Relaxed point defects in Ga2SSe (P63mc)

Each is one defect in a periodic cell, named by the atoms that it adds and removes. Nearby atoms may have rearranged, and its site needn't be the most stable one. Unless it was free, the lattice is the bulk crystal's, which may come from another functional.

One interstitial Se atom (Ga28S14Se15, charge +3, atomic moments summing to 0.7 μB), relaxed in r2SCAN+rVV10:
57
Lattice="7.3356 6.3528 0 -1.8339 9.5292 0 0 0 15.8395" pbc="T T T"
Se 0.012 0.017 0.068
S 0.223 4.294 1.699
S 3.897 4.369 1.737
S 1.993 7.51 1.701
S 3.87 10.702 1.719
S 5.786 7.477 1.806
S 5.718 13.961 1.822
S 0.263 10.717 1.863
Ga 3.782 8.587 2.724
Ga 5.737 11.662 2.734
Ga 2.024 5.395 2.768
Ga 2.094 11.814 2.8
Ga 0.26 2.264 2.886
Ga 5.645 5.373 2.912
Ga 0.27 8.594 2.885
Ga 2.005 5.393 5.207
Ga 3.876 8.519 5.19
Ga 5.709 11.784 5.196
Ga 0.179 2.225 5.298
Ga 5.669 5.387 5.329
Ga 0.194 8.573 5.295
Ga 1.985 11.761 5.254
Se 3.869 10.671 6.297
Se 3.816 4.326 6.443
Se 0.176 4.365 6.416
Se 2.054 7.5 6.408
Se 5.695 13.843 6.441
Se 5.676 7.52 6.453
Se 0.186 10.69 6.457
S -0.186 2.03 9.588
S 5.31 5.195 9.565
S -0.178 8.366 9.583
S 3.457 8.387 9.599
S 1.683 11.548 9.552
S 5.316 11.521 9.59
S 1.633 5.214 9.658
Ga -0.154 10.501 10.54
Ga -0.199 4.115 10.612
Ga 3.495 4.116 10.575
Ga 1.638 7.347 10.63
Ga 5.302 7.313 10.567
Ga 3.487 10.492 10.644
Ga 5.313 13.653 10.562
Ga 3.378 4.043 13.014
Ga 5.225 7.278 12.983
Ga -0.12 10.508 12.954
Ga 5.226 13.609 12.981
Ga -0.229 4.291 13.078
Ga 1.775 7.257 13.1
Ga 3.473 10.486 13.087
Se -0.214 1.945 14.167
Se 5.21 5.148 14.152
Se -0.263 8.376 14.174
Se 1.636 5.17 14.316
Se 3.504 8.376 14.328
Se 1.611 11.513 14.3
Se 5.277 11.576 14.328

One interstitial Se atom (Ga28S14Se15, charge -1, atomic moments summing to 0.6 μB), relaxed in r2SCAN+rVV10:
57
Lattice="7.3356 6.3528 0 -1.8339 9.5292 0 0 0 15.8395" pbc="T T T"
S 0.03 4.179 1.632
S 1.863 7.372 1.649
S 5.529 7.365 1.638
S 5.534 13.704 1.63
S 3.698 4.18 1.676
S 0.017 10.533 1.668
S 3.715 10.533 1.662
Ga 0.01 2.073 2.68
Ga 5.545 5.249 2.678
Ga 1.843 5.253 2.68
Ga 0.014 8.41 2.681
Ga 3.697 8.415 2.684
Ga 1.862 11.575 2.696
Ga 5.543 11.598 2.679
Ga 0.007 2.077 5.1
Ga 5.538 5.246 5.111
Ga 1.853 5.257 5.112
Ga 0.011 8.411 5.106
Ga 3.699 8.42 5.106
Ga 1.857 11.587 5.128
Ga 5.545 11.596 5.101
Se 0.037 4.186 6.31
Se 3.7 4.196 6.287
Se 1.865 7.378 6.299
Se 5.532 7.364 6.306
Se 0.001 10.532 6.284
Se 3.724 10.536 6.289
Se 5.533 13.703 6.311
Se 1.821 11.34 9.079
S 1.682 5.442 9.311
S 5.611 5.384 9.357
S 3.692 8.419 9.544
S 0.052 2.183 9.594
S -0.14 8.438 9.557
S 5.47 11.604 9.619
Ga 5.559 7.416 10.536
Ga 1.763 7.454 10.505
Ga 0.087 10.588 10.524
Ga 3.549 10.576 10.513
Ga 0.081 4.299 10.576
Ga 3.63 5.244 10.58
Ga 5.391 13.74 10.573
S 3.471 3.425 11.769
Ga 0.062 4.231 13.011
Ga 1.851 7.302 12.957
Ga 5.501 7.315 12.966
Ga 0.091 10.541 12.987
Ga 3.545 10.548 12.971
Ga 5.418 13.703 13.003
Ga 3.622 4.081 13.86
Se 0.029 2.075 14.132
Se -0.039 8.374 14.146
Se 3.668 8.383 14.147
Se 5.436 11.557 14.137
Se 5.589 5.32 14.406
Se 1.688 5.356 14.46
Se 1.829 11.313 14.606

One interstitial S atom (Ga28S15Se14, charge +2), loosely relaxed in r2SCAN+rVV10:
57
Lattice="7.3356 6.3528 0 -1.8339 9.5292 0 0 0 15.8395" pbc="T T T"
Ga 5.454 5.319 1.068
S 5.511 13.556 1.166
S -0.006 10.763 1.47
S 3.566 4.225 1.699
S -0.052 4.29 1.718
S 1.781 7.495 1.679
S 5.51 7.535 1.658
S 3.675 10.617 1.686
Ga -0.227 8.574 2.104
Ga 0.061 2.136 2.736
Ga 1.75 5.382 2.699
Ga 3.635 8.508 2.717
Ga 1.83 11.609 2.699
Ga 5.458 11.751 2.746
S -1.355 8.625 4.071
Ga 1.818 5.407 5.104
Ga 3.693 8.532 5.141
Ga 1.837 11.598 5.143
Ga 0.113 2.173 5.172
Ga 5.529 11.807 5.23
Ga 5.785 5.342 5.825
Ga -0.105 8.564 5.964
Se 3.717 4.281 6.194
Se 0.058 4.322 6.344
Se 1.94 7.44 6.429
Se 5.571 7.598 6.429
Se 3.7 10.627 6.353
Se 0.051 10.844 6.641
Se 5.529 13.563 7.018
S 1.826 5.272 9.644
S -0.024 2.1 9.668
S 5.472 5.294 9.7
S 3.649 8.446 9.651
S -0.019 8.453 9.716
S 5.483 11.615 9.747
S 1.819 11.65 9.672
Ga 0.019 4.209 10.707
Ga 3.646 4.228 10.707
Ga 1.839 7.376 10.7
Ga 5.482 7.413 10.706
Ga 3.626 10.548 10.706
Ga -0.011 10.594 10.706
Ga 5.465 13.755 10.73
Ga 0.008 4.206 13.127
Ga 1.844 7.372 13.133
Ga 5.466 7.515 13.144
Ga -0.022 10.59 13.132
Ga 3.613 10.556 13.117
Ga 3.548 4.184 13.152
Ga 5.543 13.694 13.168
Se 5.451 5.305 14.293
Se 0.004 8.469 14.321
Se 5.468 11.569 14.298
Se -0.019 2.109 14.355
Se 1.782 5.286 14.384
Se 3.616 8.47 14.373
Se 1.811 11.624 14.353

One interstitial S atom (Ga28S15Se14, charge +4), relaxed in r2SCAN+rVV10:
57
Lattice="7.3356 6.3528 0 -1.8339 9.5292 0 0 0 15.8395" pbc="T T T"
S 7.315 6.335 0.049
S 1.804 7.42 1.65
S 0.031 4.196 1.656
S 3.71 4.279 1.665
S 5.585 7.366 1.714
S -0.04 10.564 1.73
S 3.679 10.604 1.671
S 5.518 13.86 1.727
Ga 3.621 8.469 2.641
Ga 5.549 11.609 2.642
Ga 1.838 5.301 2.707
Ga 1.86 11.707 2.658
Ga 0.011 2.156 2.829
Ga 5.473 5.282 2.841
Ga 0.057 8.465 2.828
Ga 1.839 5.314 5.147
Ga 3.718 8.411 5.128
Ga 1.755 11.659 5.149
Ga 5.549 11.74 5.137
Ga 0 2.128 5.252
Ga 5.502 5.304 5.268
Ga 0.015 8.489 5.25
Se 3.684 10.599 6.149
Se 0.001 4.285 6.342
Se 3.645 4.217 6.356
Se 1.889 7.423 6.352
Se 5.501 7.432 6.417
Se 0.014 10.606 6.417
Se 5.522 13.767 6.412
S -0.015 2.112 9.617
S 5.495 5.286 9.619
S 0.001 8.46 9.62
S 5.493 11.605 9.645
S 3.626 8.466 9.658
S 1.85 11.652 9.657
S 1.823 5.288 9.782
Ga 5.487 7.406 10.62
Ga -0.001 10.585 10.616
Ga 5.505 13.742 10.605
Ga -0.036 4.176 10.665
Ga 3.723 4.225 10.658
Ga 1.8 7.449 10.687
Ga 3.666 10.573 10.706
Ga 5.449 7.434 13.045
Ga 0.03 10.601 13.044
Ga 5.496 13.698 13.027
Ga 3.581 4.14 13.149
Ga -0.046 4.335 13.149
Ga 1.936 7.372 13.174
Ga 3.666 10.577 13.15
Se -0.014 2.057 14.297
Se 5.528 5.301 14.262
Se -0.068 8.487 14.288
Se 1.82 5.269 14.373
Se 3.689 8.464 14.39
Se 1.804 11.604 14.37
Se 5.471 11.669 14.378

One interstitial S atom (Ga28S15Se14, charge -2), relaxed in r2SCAN+rVV10:
57
Lattice="7.3356 6.3528 0 -1.8339 9.5292 0 0 0 15.8395" pbc="T T T"
S 1.847 1.643 1.298
S 1.995 7.259 1.507
S 5.389 13.677 1.546
S 3.827 4.329 1.701
S 3.571 10.552 1.733
S -0.046 4.37 1.767
S 5.579 7.509 1.783
Ga 0.177 2.19 2.738
Ga 1.917 5.26 2.746
Ga 5.607 5.373 2.748
Ga 0.04 7.626 2.684
Ga 3.613 8.454 2.736
Ga 1.721 11.711 2.718
Ga 5.391 11.66 2.77
S 0.138 9.493 3.87
Ga 0.038 7.647 5.125
Ga 0.174 2.153 5.198
Ga 1.901 5.291 5.207
Ga 5.592 5.357 5.175
Ga 3.598 8.464 5.168
Ga 1.697 11.674 5.2
Ga 5.412 11.691 5.201
Se -0.027 4.328 6.348
Se 5.553 7.504 6.29
Se 3.585 10.569 6.344
Se 3.793 4.295 6.389
Se 5.441 13.761 6.524
Se 1.941 7.347 6.553
Se 0.006 10.906 6.721
S -0.042 2.161 9.655
S 1.807 5.327 9.662
S 5.476 5.348 9.654
S -0.028 8.513 9.672
S 3.633 8.512 9.652
S 1.817 11.693 9.664
S 5.471 11.691 9.654
Ga -0.03 4.273 10.685
Ga 3.657 4.28 10.689
Ga 1.813 7.446 10.694
Ga 5.47 7.462 10.691
Ga -0.024 10.643 10.687
Ga 3.649 10.629 10.689
Ga 5.474 13.809 10.691
Ga -0.029 4.272 13.111
Ga 3.652 4.278 13.117
Ga 1.812 7.447 13.125
Ga 5.471 7.458 13.114
Ga -0.021 10.645 13.128
Ga 3.652 10.625 13.113
Ga 5.478 13.809 13.124
Se -0.046 2.163 14.312
Se 1.8 5.325 14.308
Se 5.472 5.344 14.314
Se -0.029 8.518 14.315
Se 3.636 8.513 14.318
Se 1.825 11.692 14.307
Se 5.473 11.686 14.312

One interstitial S atom (Ga28S15Se14, charge -4), loosely relaxed in r2SCAN+rVV10:
57
Lattice="7.3356 6.3528 0 -1.8339 9.5292 0 0 0 15.8395" pbc="T T T"
S 2.121 11.719 0.027
S 5.607 7.391 1.835
S 0.245 4.276 1.871
S 1.857 7.531 1.891
S -0.172 10.47 1.926
S 5.558 13.662 1.876
S 3.753 4.624 1.992
S 4.111 10.361 1.993
Ga 1.987 11.676 2.198
Ga 0.01 2.163 2.901
Ga 5.673 5.351 2.935
Ga -0.032 8.441 2.938
Ga 1.918 5.473 2.988
Ga 3.809 8.339 2.953
Ga 5.746 11.58 2.957
Ga 1.947 11.666 4.778
Ga 0.028 2.174 5.316
Ga 5.664 5.351 5.339
Ga 0.063 8.446 5.348
Ga 1.867 5.364 5.379
Ga 3.759 8.391 5.352
Ga 5.663 11.679 5.357
Se 3.78 4.171 6.293
Se 3.697 10.63 6.294
Se 0.17 10.678 6.295
Se 0.102 4.231 6.61
Se 1.907 7.45 6.616
Se 5.611 7.425 6.603
Se 5.599 13.775 6.607
S 2.009 11.726 9.504
S 5.525 11.744 9.534
S -0.159 2.242 9.561
S 1.795 5.279 9.605
S 5.523 5.399 9.555
S 0.008 8.431 9.622
S 3.598 8.453 9.583
Ga -0.089 4.287 10.648
Ga 3.73 4.312 10.555
Ga 1.804 7.409 10.648
Ga 3.795 10.59 10.584
Ga 5.519 7.446 10.713
Ga 0.127 10.769 10.653
Ga 5.47 13.908 10.738
Ga -1.26 9.893 12.424
Ga 3.597 4.189 12.95
Ga 3.651 10.529 13.011
Ga -0.153 4.16 13.102
Ga 1.68 7.355 13.075
Ga 5.285 7.373 13.148
Se 1.432 11.366 13.116
Ga 5.342 13.585 13.153
Se -0.123 2.02 14.249
Se 1.76 5.187 14.22
Se -0.159 8.425 14.224
Se 5.314 5.187 14.319
Se 3.437 8.462 14.318
Se 5.366 11.507 14.425

One interstitial S atom (Ga28S15Se14, charge -1, atomic moments summing to 0.6 μB), loosely relaxed in r2SCAN+rVV10:
57
Lattice="7.3356 6.3528 0 -1.8339 9.5292 0 0 0 15.8395" pbc="T T T"
S 0.012 10.978 1.314
S 1.985 7.271 1.462
S 5.393 13.675 1.503
S -0.033 4.288 1.688
S 3.799 4.272 1.703
S 3.586 10.527 1.732
S 5.558 7.46 1.764
Ga 0.161 2.132 2.648
Ga 1.896 5.257 2.651
Ga 5.612 5.32 2.717
Ga 0.034 7.457 2.738
Ga 3.597 8.411 2.715
Ga 1.701 11.648 2.653
Ga 5.424 11.638 2.672
S 0.167 9.287 3.908
Ga 0.129 2.165 5.109
Ga 1.819 5.409 5.104
Ga 5.581 5.352 5.148
Ga 1.737 11.701 5.117
Ga 5.498 11.738 5.105
Ga 3.609 8.484 5.152
Ga 0.032 8.632 6.003
Se 0 4.33 6.29
Se 3.703 4.336 6.295
Se 5.569 7.503 6.271
Se 3.627 10.638 6.273
Se 1.971 7.365 6.595
Se 5.411 13.732 6.55
Se 0.008 10.927 6.748
S -0.04 2.155 9.671
S 1.807 5.315 9.661
S 5.472 5.335 9.65
S -0.027 8.508 9.682
S 3.639 8.507 9.651
S 1.822 11.683 9.674
S 5.476 11.678 9.652
Ga -0.027 4.271 10.697
Ga 3.654 4.273 10.695
Ga 1.823 7.435 10.695
Ga 5.469 7.446 10.694
Ga -0.022 10.641 10.706
Ga 3.658 10.617 10.695
Ga 5.466 13.793 10.694
Ga -0.025 4.259 13.123
Ga 3.657 4.269 13.124
Ga 1.815 7.436 13.13
Ga 5.473 7.441 13.12
Ga -0.021 10.628 13.143
Ga 3.651 10.614 13.119
Ga 5.476 13.796 13.13
Se -0.046 2.148 14.315
Se 1.805 5.312 14.31
Se 5.473 5.332 14.323
Se -0.027 8.499 14.316
Se 3.64 8.502 14.319
Se 1.824 11.684 14.311
Se 5.473 11.671 14.314

One interstitial S atom (Ga28S15Se14, charge -3, atomic moments summing to 0.6 μB), loosely relaxed in r2SCAN+rVV10:
57
Lattice="7.3356 6.3528 0 -1.8339 9.5292 0 0 0 15.8395" pbc="T T T"
S 2.367 11.891 0.019
S 0.218 4.291 1.84
S 5.613 7.4 1.819
S -0.127 10.506 1.827
S 5.556 13.692 1.843
S 1.877 7.53 1.861
S 3.73 4.625 1.978
S 4.078 10.378 1.992
Ga 1.969 11.689 2.194
Ga 0.038 2.171 2.852
Ga 5.658 5.356 2.913
Ga 3.814 8.352 2.947
Ga -0.004 8.469 2.878
Ga 5.726 11.614 2.93
Ga 1.891 5.474 2.967
Ga 1.932 11.674 4.785
Ga 0.052 2.167 5.277
Ga 5.655 5.353 5.319
Ga 3.76 8.4 5.346
Ga 0.063 8.474 5.299
Ga 5.66 11.687 5.334
Ga 1.865 5.372 5.36
Se 3.776 4.188 6.289
Se 3.7 10.641 6.282
Se 0.169 10.677 6.297
Se 0.101 4.226 6.574
Se 5.631 7.437 6.571
Se 1.892 7.468 6.582
Se 5.608 13.788 6.568
S 1.955 11.709 9.513
S -0.063 2.165 9.593
S 1.779 5.288 9.594
S 5.521 5.359 9.603
S -0.016 8.446 9.627
S 3.615 8.425 9.584
S 5.512 11.68 9.561
Ga -0.059 4.236 10.65
Ga 3.684 4.291 10.564
Ga 1.796 7.409 10.65
Ga 3.737 10.56 10.565
Ga 5.543 7.424 10.726
Ga 0.119 10.709 10.69
Ga 5.483 13.837 10.731
Ga -1.193 9.921 12.573
Ga 3.546 4.18 12.968
Ga 3.581 10.492 12.987
Ga -0.147 4.142 13.101
Ga 1.66 7.352 13.092
Ga 5.31 7.368 13.155
Ga 5.355 13.61 13.156
Se 1.395 11.381 13.441
Se 1.733 5.188 14.244
Se -0.15 2.047 14.33
Se 5.308 5.185 14.295
Se -0.16 8.382 14.317
Se 3.437 8.447 14.311
Se 5.326 11.497 14.346

Ga in place of one Se atom (Ga29S14Se13, charge +1), relaxed in r2SCAN+rVV10:
56
Lattice="7.3356 6.3528 0 -1.8339 9.5292 0 0 0 15.8395" pbc="T T T"
S 3.665 4.234 1.699
S 1.819 7.399 1.703
S 3.642 10.577 1.702
S 5.487 13.736 1.703
S -0.009 4.183 1.804
S -0.049 10.591 1.797
S 5.508 7.414 1.864
Ga 5.493 5.221 2.791
Ga 1.855 5.299 2.775
Ga -0.027 8.416 2.77
Ga 3.594 8.494 2.79
Ga 5.453 11.635 2.774
Ga 1.837 11.665 2.768
Ga 0.001 2.115 2.973
Ga 1.834 5.29 5.212
Ga 5.49 5.263 5.223
Ga -0.015 8.455 5.207
Ga 3.639 8.478 5.221
Ga 1.825 11.64 5.21
Ga 5.486 11.641 5.211
Ga -0.005 2.108 5.371
Se 3.658 4.218 6.412
Se -0.001 4.27 6.429
Se 1.826 7.404 6.405
Se 5.455 7.379 6.42
Se 0.035 10.553 6.434
Se 3.666 10.59 6.411
Se 5.503 13.753 6.411
S 0.004 2.135 9.381
S 1.841 5.317 9.593
S 5.527 5.282 9.581
S -0.01 8.471 9.604
S 3.645 8.487 9.611
S 5.468 11.642 9.6
S 1.834 11.696 9.625
Ga -0.002 4.191 10.515
Ga 5.563 7.443 10.489
Ga -0.048 10.637 10.53
Ga 3.686 4.291 10.65
Ga 1.824 7.42 10.639
Ga 5.514 13.748 10.644
Ga 3.646 10.598 10.664
Ga 0.003 3.934 12.945
Ga 5.81 7.555 12.914
Ga -0.279 10.807 12.969
Ga 3.7 4.345 13.087
Ga 1.806 7.393 13.075
Ga 3.605 10.571 13.101
Ga 5.576 13.711 13.08
Se 1.712 5.193 14.244
Se 5.627 5.42 14.228
Se 3.811 8.376 14.189
Se -0.015 8.611 14.227
Se 5.57 11.506 14.236
Se 1.719 11.717 14.228
Ga -0.191 1.995 15.67

Ga in place of one Se atom (Ga29S14Se13, charge +3), relaxed in r2SCAN+rVV10:
56
Lattice="7.3356 6.3528 0 -1.8339 9.5292 0 0 0 15.8395" pbc="T T T"
S 0.033 4.121 1.632
S 3.721 4.267 1.592
S 1.861 7.412 1.593
S 5.639 7.481 1.638
S 3.661 10.592 1.582
S 5.533 13.738 1.59
S -0.068 10.646 1.652
Ga 1.889 5.3 2.646
Ga 5.564 5.284 2.648
Ga 0.009 8.429 2.647
Ga 3.666 8.501 2.644
Ga 5.487 11.622 2.639
Ga 1.865 11.699 2.645
Ga 0.018 2.133 2.929
Ga 1.833 5.289 5.093
Ga 5.528 5.317 5.092
Ga 0.025 8.505 5.091
Ga 3.705 8.473 5.095
Ga 1.839 11.646 5.092
Ga 5.535 11.641 5.088
Ga 0.02 2.129 5.335
Se 3.693 4.243 6.249
Se 1.862 7.418 6.249
Se 5.539 13.771 6.248
Se 3.697 10.598 6.261
Se 0.021 4.298 6.365
Se 5.482 7.387 6.359
Se 0.074 10.572 6.361
S -0.025 2.115 9.572
S 1.812 5.304 9.653
S 5.483 5.276 9.664
S -0.029 8.472 9.712
S 3.618 8.466 9.688
S 1.8 11.647 9.716
S 5.44 11.642 9.663
Ga -0.03 4.214 10.557
Ga 5.504 7.419 10.568
Ga -0.065 10.611 10.64
Ga 3.642 4.252 10.705
Ga 1.803 7.396 10.724
Ga 3.637 10.574 10.73
Ga 5.476 13.746 10.708
Ga -0.025 4.416 13.007
Ga 5.349 7.293 13.023
Ga 3.642 4.253 13.143
Ga 0.04 10.566 13.124
Ga 5.498 13.745 13.146
Ga 1.794 7.391 13.173
Ga 3.641 10.544 13.167
Se 1.759 5.221 14.387
Se 5.521 5.31 14.374
Se 3.696 8.404 14.38
Se -0.045 8.492 14.39
Se 5.509 11.571 14.374
Se 1.793 11.679 14.376
Ga 0.096 2.047 15.64

Ga in place of one Se atom (Ga29S14Se13, charge -1), loosely relaxed in r2SCAN+rVV10:
56
Lattice="7.3356 6.3528 0 -1.8339 9.5292 0 0 0 15.8395" pbc="T T T"
S 3.688 4.213 1.731
S 1.842 7.381 1.728
S 3.687 10.563 1.734
S 5.513 13.741 1.727
S 0.019 4.202 1.751
S 5.499 7.383 1.788
S 0.032 10.564 1.783
Ga 0.008 2.091 2.805
Ga 1.853 5.27 2.774
Ga 5.507 5.25 2.79
Ga 0.009 8.426 2.78
Ga 3.649 8.454 2.789
Ga 1.872 11.634 2.789
Ga 5.508 11.628 2.77
Ga 0.012 2.096 5.228
Ga 1.849 5.27 5.209
Ga 5.512 5.261 5.22
Ga 0.007 8.442 5.211
Ga 3.664 8.457 5.216
Ga 1.857 11.637 5.22
Ga 5.512 11.63 5.206
Se 0.017 4.22 6.405
Se 3.682 4.218 6.425
Se 1.847 7.385 6.411
Se 5.51 7.389 6.399
Se 0.03 10.563 6.401
Se 3.694 10.57 6.414
Se 5.522 13.74 6.419
S 0.002 2.071 9.49
S 1.816 5.271 9.603
S 5.492 5.323 9.613
S -0.024 8.479 9.61
S 3.599 8.488 9.586
S 5.481 11.644 9.627
S 1.839 11.708 9.594
Ga -0.011 4.148 10.62
Ga 1.792 7.388 10.634
Ga 5.498 7.469 10.622
Ga 3.677 4.276 10.672
Ga 0.023 10.621 10.699
Ga 3.628 10.599 10.651
Ga 5.492 13.775 10.662
Ga -0.104 3.633 13.004
Ga 5.548 7.885 13.042
Ga 3.675 4.384 13.12
Ga 1.699 7.346 13.063
Ga 3.614 10.622 13.091
Ga -0.125 10.954 13.15
Ga 5.494 13.796 13.095
Se 1.63 5.13 14.205
Se 5.582 5.606 14.193
Se 3.503 8.454 14.248
Se -0.033 8.608 14.206
Se 5.541 11.596 14.188
Se 1.917 11.792 14.31
Ga -0.033 1.771 15.09

Ga in place of one Se atom (Ga29S14Se13, charge -3), loosely relaxed in r2SCAN+rVV10:
56
Lattice="7.3356 6.3528 0 -1.8339 9.5292 0 0 0 15.8395" pbc="T T T"
S 0.022 4.226 1.664
S 3.691 4.202 1.732
S 1.84 7.389 1.721
S 5.517 7.372 1.682
S 0.043 10.56 1.712
S 3.708 10.566 1.727
S 5.516 13.754 1.734
Ga 0.011 2.1 2.668
Ga 1.842 5.264 2.749
Ga 3.677 8.426 2.747
Ga 5.499 5.261 2.77
Ga 0.018 8.45 2.759
Ga 1.88 11.603 2.771
Ga 5.528 11.634 2.759
Ga 0.009 2.131 5.122
Ga 1.864 5.3 5.188
Ga 5.506 5.286 5.205
Ga 0.009 8.471 5.195
Ga 3.671 8.49 5.182
Ga 1.874 11.666 5.207
Ga 5.497 11.666 5.199
Se 0.021 4.231 6.367
Se 3.685 4.245 6.439
Se 1.858 7.42 6.398
Se 5.532 7.434 6.364
Se 0.008 10.61 6.361
Se 3.693 10.588 6.431
Se 5.525 13.779 6.424
S -0.032 2.107 9.6
S 1.805 5.278 9.61
S 5.465 5.299 9.609
S -0.047 8.466 9.59
S 3.615 8.486 9.584
S 5.466 11.636 9.629
S 1.793 11.655 9.59
Ga 1.797 7.412 10.628
Ga 3.649 4.227 10.658
Ga 3.614 10.592 10.652
Ga 5.472 13.769 10.654
Ga -0.021 4.194 10.766
Ga 5.476 7.435 10.764
Ga -0.037 10.593 10.778
Ga 3.645 4.216 13.097
Ga 1.801 7.405 13.051
Ga 3.633 10.594 13.093
Ga 5.464 13.789 13.088
Ga -0.021 3.849 13.229
Ga 5.756 7.648 13.234
Ga -0.317 10.785 13.258
Se 1.801 5.297 14.213
Se 5.447 5.33 14.216
Se -0.02 8.449 14.229
Se 3.592 8.476 14.235
Se 5.484 11.666 14.199
Se 1.82 11.631 14.267
Ga -0.032 2.106 15.012

Ga in place of one Se atom (Ga29S14Se13, charge +2, atomic moments summing to 0.6 μB), relaxed in r2SCAN+rVV10:
56
Lattice="7.3356 6.3528 0 -1.8339 9.5292 0 0 0 15.8395" pbc="T T T"
S 3.725 4.257 1.632
S 1.868 7.41 1.628
S 3.677 10.591 1.625
S 5.543 13.741 1.629
S 0.042 4.156 1.715
S 5.606 7.457 1.722
S -0.025 10.624 1.736
Ga 1.903 5.307 2.695
Ga 5.562 5.264 2.699
Ga 0.023 8.419 2.7
Ga 3.661 8.501 2.696
Ga 5.494 11.634 2.69
Ga 1.888 11.692 2.7
Ga 0.026 2.126 2.947
Ga 1.86 5.291 5.138
Ga 5.532 5.3 5.142
Ga 0.027 8.478 5.14
Ga 3.7 8.479 5.141
Ga 5.533 11.645 5.136
Ga 1.862 11.651 5.144
Ga 0.028 2.125 5.347
Se 3.702 4.238 6.324
Se 1.871 7.414 6.313
Se 3.708 10.595 6.327
Se 5.538 13.766 6.319
Se 0.034 4.292 6.387
Se 5.492 7.388 6.385
Se 0.079 10.567 6.383
S -0.035 2.116 9.457
S 1.805 5.3 9.626
S 5.488 5.27 9.625
S 3.608 8.472 9.646
S 5.429 11.633 9.634
S -0.043 8.463 9.652
S 1.796 11.671 9.665
Ga -0.04 4.188 10.52
Ga 5.51 7.425 10.514
Ga -0.078 10.618 10.562
Ga 3.646 4.267 10.686
Ga 1.79 7.401 10.68
Ga 3.613 10.58 10.703
Ga 5.477 13.738 10.686
Ga -0.042 4.114 12.982
Ga 5.601 7.445 12.977
Ga -0.203 10.715 13.043
Ga 3.65 4.307 13.123
Ga 1.777 7.402 13.121
Ga 3.587 10.549 13.142
Ga 5.516 13.717 13.124
Se 1.699 5.209 14.304
Se 5.553 5.366 14.3
Se 3.735 8.379 14.284
Se -0.056 8.56 14.304
Se 5.516 11.526 14.302
Se 1.716 11.697 14.295
Ga 0.09 2.043 15.661

Ga in place of one Se atom (Ga29S14Se13, charge -2, atomic moments summing to 0.6 μB), loosely relaxed in r2SCAN+rVV10:
56
Lattice="7.3356 6.3528 0 -1.8339 9.5292 0 0 0 15.8395" pbc="T T T"
S 0.029 4.229 1.723
S 3.699 4.215 1.73
S 1.855 7.39 1.726
S 5.514 7.38 1.732
S 0.049 10.561 1.742
S 3.703 10.571 1.731
S 5.524 13.751 1.726
Ga 0.02 2.098 2.727
Ga 1.861 5.276 2.768
Ga 5.516 5.261 2.778
Ga 0.022 8.441 2.768
Ga 3.676 8.447 2.768
Ga 1.879 11.627 2.776
Ga 5.522 11.64 2.769
Ga 0.019 2.111 5.169
Ga 1.865 5.285 5.206
Ga 5.517 5.27 5.214
Ga 0.02 8.456 5.206
Ga 3.679 8.468 5.202
Ga 1.866 11.648 5.212
Ga 5.515 11.649 5.207
Se 0.028 4.221 6.386
Se 3.692 4.227 6.433
Se 1.863 7.401 6.41
Se 5.531 7.408 6.382
Se 0.023 10.585 6.384
Se 3.699 10.577 6.416
Se 5.534 13.76 6.423
S -0.017 2.094 9.544
S 1.801 5.27 9.6
S 5.476 5.313 9.616
S -0.041 8.467 9.601
S 3.605 8.479 9.589
S 5.455 11.64 9.615
S 1.808 11.677 9.598
Ga 1.788 7.393 10.631
Ga -0.032 4.179 10.675
Ga 3.655 4.249 10.666
Ga 5.489 7.455 10.692
Ga 3.613 10.59 10.653
Ga 5.478 13.767 10.658
Ga -0.013 10.602 10.751
Ga -0.118 3.784 13.101
Ga 3.655 4.281 13.11
Ga 1.75 7.361 13.059
Ga 5.68 7.764 13.137
Ga 3.608 10.59 13.096
Ga 5.461 13.797 13.094
Ga -0.246 10.836 13.225
Se 1.7 5.204 14.2
Se 5.486 5.453 14.205
Se 3.557 8.447 14.235
Se -0.026 8.498 14.224
Se 5.489 11.639 14.198
Se 1.855 11.693 14.291
Ga -0.026 2.038 15.033

Ga in place of one S atom (Ga29S13Se14, charge +1), relaxed in r2SCAN+rVV10:
56
Lattice="7.3356 6.3528 0 -1.8339 9.5292 0 0 0 15.8395" pbc="T T T"
S 0.044 4.376 1.758
S 3.722 4.37 1.801
S 5.543 7.538 1.751
S 1.886 7.551 1.807
S 0.053 10.718 1.761
S 3.707 10.713 1.794
S 5.547 13.902 1.806
Ga 0.039 2.251 2.757
Ga 1.868 5.422 2.813
Ga 5.545 5.446 2.828
Ga 0.042 8.618 2.825
Ga 3.731 8.596 2.826
Ga 1.865 11.775 2.819
Ga 5.543 11.773 2.812
Ga 0.039 2.269 5.185
Ga 1.884 5.437 5.246
Ga 5.523 11.778 5.246
Ga 5.565 5.437 5.273
Ga 0.043 8.6 5.267
Ga 3.716 8.607 5.275
Ga 1.878 11.798 5.26
Se 0.047 4.361 6.428
Se 3.723 4.384 6.449
Se 1.888 7.545 6.456
Se 5.61 7.576 6.499
Se 3.705 10.72 6.456
Se 0.014 10.754 6.457
Se 5.557 13.889 6.456
Ga 0.144 2.083 9.118
S -0.013 8.174 9.53
S 5.31 11.674 9.514
S 1.812 5.176 9.553
S 5.433 5.247 9.6
S 3.632 8.335 9.59
S 1.781 11.523 9.559
Ga -0.217 4.185 10.39
Ga -0.083 10.293 10.452
Ga 3.585 4.076 10.616
Ga 1.769 7.215 10.649
Ga 3.607 10.488 10.605
Ga 5.43 13.693 10.645
Ga 5.16 7.163 10.826
Ga -0.083 4.142 12.886
Ga -0.038 10.436 12.932
Ga 3.622 4.115 13.041
Ga 3.623 10.474 13.031
Ga 1.787 7.296 13.074
Ga 5.458 13.66 13.072
Ga 5.475 7.315 13.239
Se 0.017 2.056 14.175
Se 1.745 5.15 14.179
Se -0.052 8.377 14.246
Se 1.765 11.511 14.189
Se 5.454 11.518 14.211
Se 5.437 5.153 14.292
Se 3.589 8.384 14.291
